Relaxed structures: Imma NiFe2O4(011) [spinel (111)] on R-3m Ba3P2O8(0001)

2 cells of NiFe2O4(011) on 2 of Ba3P2O8(0001), with [1-11] along [1-210]; the film is strained by −4.5% and −4.9% in the plane and +2.9% along its normal. The learned potential PET-MAD placed the film on the substrate, for up to three pairs of terminations. DFT then relaxed up to 6 Å on each side of the interface, with the rest of the substrate held and the rest of the film rigid, and the same atoms of each slab alone.

The strained slab of Imma NiFe2O4(011) [spinel (111)] alone (40 Fe, 20 Ni and 80 O atoms), relaxed in r2SCAN+rVV10:
140
Lattice="5.575 0 0 0 9.6562 0 0 0 38.4" pbc="T T F"
O 1.337 2.451 6.95
O 4.203 4.105 6.868
O 4.125 7.279 6.95
O 1.415 8.933 6.867
Fe 1.353 0.849 7.955
Ni 2.811 3.301 8.015
Fe 5.533 3.264 7.956
Fe 4.141 5.677 7.955
Ni 0.024 8.129 8.015
Fe 2.746 8.093 7.956
O 5.514 1.642 9.088
O 2.675 1.667 9.142
O 1.328 4 9.143
O 2.726 6.471 9.088
O 5.463 6.495 9.142
O 4.116 8.828 9.143
O 4.157 4.078 9.292
O 1.369 8.906 9.292
Fe 4.1 0.827 9.944
Fe 1.313 5.655 9.944
Ni 1.316 2.438 10.442
Ni 4.103 7.266 10.442
Fe 4.133 4.064 11.104
Fe 1.345 8.892 11.104
O 4.119 0.838 11.803
O 1.353 0.939 11.777
O 0.036 3.22 11.776
O 2.656 3.212 11.783
O 1.332 5.666 11.803
O 4.141 5.767 11.777
O 2.824 8.049 11.776
O 5.444 8.04 11.784
Fe 2.739 1.65 12.991
Ni 5.526 1.651 12.99
Fe 1.345 4.065 12.99
Ni 2.739 6.479 12.99
Fe 5.526 6.478 12.991
Fe 4.133 8.893 12.99
O 1.345 2.455 14.144
O 4.133 7.283 14.144
O 5.453 0.046 14.18
O 2.795 0.073 14.167
O 4.1 2.39 14.18
O 0.007 4.901 14.167
O 2.666 4.874 14.18
O 1.313 7.218 14.18
Fe 4.123 4.059 14.89
Fe 1.335 8.887 14.89
Ni 4.12 0.838 15.448
Ni 1.332 5.666 15.448
Fe 1.329 2.445 16.006
Fe 4.116 7.274 16.006
O 2.787 1.632 16.716
O 5.445 1.603 16.73
O 1.352 4.115 16.717
O 2.657 6.431 16.73
O 5.574 6.46 16.716
O 4.139 8.943 16.717
O 4.107 4.05 16.753
O 1.32 8.879 16.753
Ni 2.714 0.027 17.906
Fe 5.502 0.026 17.907
Fe 4.108 2.441 17.906
Fe 2.714 4.854 17.907
Ni 5.502 4.855 17.906
Fe 1.32 7.269 17.906
O 1.288 0.766 19.096
O 4.108 0.831 19.059
O 2.77 3.277 19.083
O 5.428 3.251 19.096
O 4.076 5.594 19.096
O 1.321 5.66 19.059
O 2.641 8.079 19.096
O 5.558 8.105 19.083
Fe 1.311 2.436 19.806
Fe 4.098 7.264 19.806
Ni 4.095 4.043 20.364
Ni 1.308 8.871 20.364
Fe 4.092 0.822 20.922
Fe 1.304 5.65 20.922
O 5.55 0.008 21.632
O 4.115 2.491 21.633
O 2.762 4.836 21.632
O 5.42 4.808 21.645
O 1.327 7.319 21.633
O 2.633 9.636 21.645
O 1.295 2.427 21.669
O 4.082 7.255 21.669
Fe 1.296 0.818 22.822
Ni 2.689 3.232 22.822
Fe 5.477 3.231 22.822
Fe 4.083 5.646 22.822
Fe 2.689 8.059 22.822
Ni 5.477 8.06 22.822
O 2.616 1.627 24.012
O 5.533 1.654 23.999
O 1.264 3.971 24.012
O 4.084 4.036 23.975
O 2.746 6.482 23.999
O 5.404 6.455 24.012
O 4.051 8.799 24.012
O 1.296 8.864 23.975
Fe 4.074 0.812 24.722
Fe 1.286 5.64 24.722
Ni 1.283 2.419 25.28
Ni 4.07 7.247 25.28
Fe 4.152 3.998 25.831
Fe 1.37 8.818 25.836
O 1.224 0.835 26.476
O 3.997 5.671 26.466
O 4.135 0.859 26.624
O 2.715 3.123 26.567
O 0.029 3.258 26.603
O 1.307 5.68 26.613
O 5.509 7.931 26.567
O 2.838 8.086 26.613
Fe 2.568 1.392 27.568
Fe 5.325 6.191 27.606
Fe 1.518 4.06 27.74
Fe 4.343 8.882 27.743
Ni 2.591 6.653 27.934
Ni 5.365 1.86 28.014
O 2.922 0.016 28.801
O 1.528 2.412 28.773
O 0.096 4.81 28.804
O 4.287 7.247 28.766
O 2.752 4.987 28.879
O 5.549 0.122 28.95
O 4.158 2.452 29.733
O 1.305 7.32 29.825
Fe 1.441 9.163 29.903
Fe 4.101 4.347 30.04
Ni 4.182 0.513 30.415
Ni 1.376 5.355 30.401
Fe 2.273 2.394 30.512
Fe 4.989 7.217 30.575
O 1.993 0.765 31.137
O 2.488 4.013 31.234
O 5.051 5.49 31.158
O 4.699 8.701 31.411
